Relaxed structures: LaScNi2Sn2

One point defect at a time was put into LaScNi2Sn2: Sc vacancy; Ni vacancy; C interstitial. The perfect cell has 24 atoms. Its lattice was held, and the atoms relaxed.

LaScNi2Sn2 (C2/m), relaxed in r2SCAN:
{"group": "C2/m", "cell": {"a": 7.697, "b": 4.444, "c": 7.346, "beta": 90.0}, "sites": [["La", "2a", 0, 0, 0], ["Ni", "4i", 0.1666, 0.5, 0.6679], ["Sc", "2c", 0, 0, 0.5], ["Sn", "4i", 0.1667, 0.5, 0.2902]]}

LaScNi2Sn2 (C2/m), relaxed in PBEsol:
{"group": "C2/m", "cell": {"a": 7.646, "b": 4.414, "c": 7.219, "beta": 90.0}, "sites": [["La", "2a", 0, 0, 0], ["Ni", "4i", 0.1666, 0.5, 0.6712], ["Sc", "2c", 0, 0, 0.5], ["Sn", "4i", 0.1667, 0.5, 0.2886]]}

LaScNi2Sn2 (C2/m), relaxed in r2SCAN+rVV10:
{"group": "C2/m", "cell": {"a": 7.672, "b": 4.429, "c": 7.303, "beta": 90.0}, "sites": [["La", "2a", 0, 0, 0], ["Ni", "4i", 0.1666, 0.5, 0.6687], ["Sc", "2c", 0, 0, 0.5], ["Sn", "4i", 0.1667, 0.5, 0.2898]]}

A neutral Sc vacancy in LaScNi2Sn2 (C2/m), 24-atom cell, relaxed in r2SCAN:
{"group": "C2/m", "cell": {"a": 14.693, "b": 8.887, "c": 10.64, "beta": 133.67}, "sites": [["La", "4h", 0, 0.2406, 0.5], ["La", "4i", 0.2461, 0, 0.9959], ["Ni", "4i", 0.2384, 0.5, 0.6589], ["Ni", "4i", 0.2451, 0.5, 0.3337], ["Ni", "8j", 0.0054, 0.2571, 0.8287], ["Sc", "2b", 0, 0.5, 0], ["Sc", "4f", 0.25, 0.25, 0.5], ["Sn", "4i", 0.0562, 0.5, 0.3342], ["Sn", "4i", 0.0657, 0, 0.3175], ["Sn", "8j", 0.1743, 0.2392, 0.1591]]}

A neutral Sc vacancy in LaScNi2Sn2 (C2/m), 24-atom cell, relaxed in PBEsol:
{"group": "C2/m", "cell": {"a": 14.438, "b": 8.828, "c": 10.515, "beta": 133.36}, "sites": [["La", "4h", 0, 0.2379, 0.5], ["La", "4i", 0.2458, 0, 0.9947], ["Ni", "4i", 0.2342, 0.5, 0.6592], ["Ni", "4i", 0.247, 0.5, 0.3342], ["Ni", "8j", 0.008, 0.2577, 0.8288], ["Sc", "2b", 0, 0.5, 0], ["Sc", "4f", 0.25, 0.25, 0.5], ["Sn", "4i", 0.0547, 0.5, 0.3348], ["Sn", "4i", 0.0662, 0, 0.315], ["Sn", "8j", 0.1742, 0.2385, 0.1587]]}

A neutral Sc vacancy in LaScNi2Sn2 (C2/m), 24-atom cell, relaxed in r2SCAN+rVV10:
{"group": "C2/m", "cell": {"a": 14.605, "b": 8.859, "c": 10.592, "beta": 133.59}, "sites": [["La", "4h", 0, 0.2396, 0.5], ["La", "4i", 0.2461, 0, 0.9954], ["Ni", "4i", 0.2374, 0.5, 0.659], ["Ni", "4i", 0.2457, 0.5, 0.3338], ["Ni", "8j", 0.006, 0.2572, 0.8288], ["Sc", "2b", 0, 0.5, 0], ["Sc", "4f", 0.25, 0.25, 0.5], ["Sn", "4i", 0.0559, 0.5, 0.3344], ["Sn", "4i", 0.0658, 0, 0.3166], ["Sn", "8j", 0.1741, 0.2389, 0.1589]]}

A neutral Ni vacancy in LaScNi2Sn2 (C2/m), 24-atom cell, relaxed in r2SCAN:
23
Lattice="-4.4437 0 -7.3465 4.4437 0 -7.3465 4.4437 -7.6968 0" pbc="T T T"
Sc 4.444 -7.693 -10.991
Sc 2.222 -3.852 -10.978
Ni 2.254 -6.393 -9.854
Ni 0 -2.572 -9.766
Ni 4.444 -2.61 -9.818
Sn -2.227 -1.273 -9.487
Sn 2.227 -1.273 -9.487
Sn 0 -5.148 -9.446
Sn 4.444 -5.144 -9.388
La 4.444 -0.052 -7.362
La 2.251 -3.811 -7.346
La 6.636 -3.811 -7.346
La 0 -0.021 -7.317
Sn 2.208 -6.402 -5.207
Sn 6.68 -6.402 -5.207
Sn 0 -2.584 -5.185
Sn 4.444 -2.565 -5.179
Ni -2.216 -1.273 -4.96
Ni 2.216 -1.273 -4.96
Ni 4.444 -5.14 -4.926
Sc 4.444 -7.693 -3.687
Sc 2.222 -3.852 -3.632
Ni 2.19 -6.393 -2.508

A neutral Ni vacancy in LaScNi2Sn2 (C2/m), 24-atom cell, relaxed in PBEsol:
23
Lattice="-4.4142 0 -7.2189 4.4142 0 -7.2189 4.4142 -7.6456 0" pbc="T T T"
Sc 2.197 -3.822 -10.784
Sc 0 -0.007 -10.8
Ni 2.233 -6.351 -9.659
Ni 0 -2.556 -9.564
Ni 4.414 -2.589 -9.62
Sn 0 -5.117 -9.266
Sn -2.215 -1.261 -9.316
Sn 2.215 -1.261 -9.316
Sn 4.414 -5.113 -9.229
La 2.241 -3.78 -7.225
La 6.588 -3.78 -7.225
La 4.414 -0.059 -7.235
La 0 -0.026 -7.188
Sn 2.174 -6.348 -5.129
Sn 6.654 -6.348 -5.129
Sn 0 -2.59 -5.101
Sn 4.414 -2.549 -5.1
Ni 4.414 -5.112 -4.867
Ni -2.197 -1.262 -4.901
Ni 2.197 -1.262 -4.901
Sc 4.414 -7.641 -3.632
Sc 2.217 -3.822 -3.565
Ni 2.181 -6.351 -2.44

A neutral Ni vacancy in LaScNi2Sn2 (C2/m), 24-atom cell, relaxed in r2SCAN+rVV10:
23
Lattice="-4.4293 0 -7.3026 4.4293 0 -7.3026 4.4293 -7.6718 0" pbc="T T T"
Sc 4.429 -7.669 -10.927
Sc 2.214 -3.839 -10.914
Ni 2.245 -6.373 -9.787
Ni 4.429 -2.6 -9.751
Ni 0 -2.563 -9.699
Sn 0 -5.131 -9.387
Sn -2.221 -1.268 -9.429
Sn 2.221 -1.268 -9.429
Sn 4.429 -5.128 -9.333
La 2.243 -3.799 -7.303
La 6.616 -3.799 -7.303
La 4.429 -0.051 -7.319
La 0 -0.022 -7.273
Sn 2.196 -6.378 -5.179
Sn 6.663 -6.378 -5.179
Sn 0 -2.581 -5.157
Sn 4.429 -2.557 -5.151
Ni 4.429 -5.124 -4.903
Ni -2.208 -1.268 -4.938
Ni 2.208 -1.268 -4.938
Sc 4.429 -7.669 -3.668
Sc 2.216 -3.839 -3.611
Ni 2.184 -6.373 -2.484

A neutral C interstitial in LaScNi2Sn2 (C2/m), 24-atom cell, relaxed in r2SCAN:
25
Lattice="-4.4437 0 -7.3465 4.4437 0 -7.3465 4.4437 -7.6968 0" pbc="T T T"
Sc 2.195 -3.812 -11.009
Sc 0 -0.004 -11.013
Ni 2.216 -6.392 -9.77
Ni 0 -2.546 -9.778
Sn 4.444 -5.099 -9.558
Sn 0 -5.102 -9.451
Sn -2.22 -1.265 -9.466
Sn 2.22 -1.265 -9.466
La 0 -7.581 -7.316
La 4.444 -7.648 -7.347
La -2.157 -3.877 -7.333
La 2.157 -3.877 -7.333
C 0 -5.101 -7.079
Ni 0 -5.1 -5.177
Sn 0 -2.493 -5.162
Sn 4.444 -2.545 -5.221
Sn 2.257 -6.413 -5.13
Sn 6.63 -6.413 -5.13
Ni 4.444 -5.108 -5.105
Ni -2.23 -1.266 -4.907
Ni 2.23 -1.266 -4.907
Sc 2.248 -3.812 -3.663
Sc 4.444 -7.67 -3.593
Ni 0 -2.531 -2.486
Ni 2.228 -6.392 -2.423

A neutral C interstitial in LaScNi2Sn2 (C2/m), 24-atom cell, relaxed in PBEsol:
25
Lattice="-4.4142 0 -7.2189 4.4142 0 -7.2189 4.4142 -7.6456 0" pbc="T T T"
Sc 2.18 -3.782 -10.821
Sc 0 -0.009 -10.818
Ni 2.202 -6.352 -9.571
Ni 6.626 -6.352 -9.571
Ni 0 -2.525 -9.585
Sn 4.414 -5.064 -9.388
Sn 0 -5.069 -9.291
Sn -2.208 -1.256 -9.29
Sn 2.208 -1.256 -9.29
La 4.414 -7.595 -7.221
La 0 -7.539 -7.196
La -2.151 -3.85 -7.213
La 2.151 -3.85 -7.213
C 0 -5.069 -6.936
Sn 4.414 -2.525 -5.151
Sn 2.234 -6.367 -5.056
Sn 6.595 -6.367 -5.056
Ni 0 -5.065 -5.056
Sn 0 -2.484 -5.096
Ni 4.414 -5.074 -5.026
Ni -2.214 -1.256 -4.852
Ni 2.214 -1.256 -4.852
Sc 2.234 -3.782 -3.602
Sc 4.414 -7.623 -3.542
Ni 0 -2.513 -2.415

A neutral C interstitial in LaScNi2Sn2 (C2/m), 24-atom cell, relaxed in r2SCAN+rVV10:
25
Lattice="-4.4293 0 -7.3026 4.4293 0 -7.3026 4.4293 -7.6718 0" pbc="T T T"
Sc 2.188 -3.8 -10.944
Sc 0 -0.004 -10.947
Ni 2.208 -6.372 -9.703
Ni 6.65 -6.372 -9.703
Ni 0 -2.537 -9.714
Sn 4.429 -5.083 -9.497
Sn 0 -5.085 -9.392
Sn -2.214 -1.261 -9.407
Sn 2.214 -1.261 -9.407
La 0 -7.567 -7.275
La 4.429 -7.624 -7.304
La -2.159 -3.859 -7.291
La 2.159 -3.859 -7.291
C 0 -5.085 -7.028
Sn 4.429 -2.536 -5.193
Sn 2.248 -6.391 -5.105
Sn 6.611 -6.391 -5.105
Ni 0 -5.083 -5.134
Ni 4.429 -5.091 -5.081
Sn 0 -2.487 -5.137
Ni -2.222 -1.261 -4.889
Ni 2.222 -1.261 -4.889
Sc 4.429 -7.645 -3.575
Sc 2.241 -3.8 -3.641
Ni 0 -2.523 -2.461
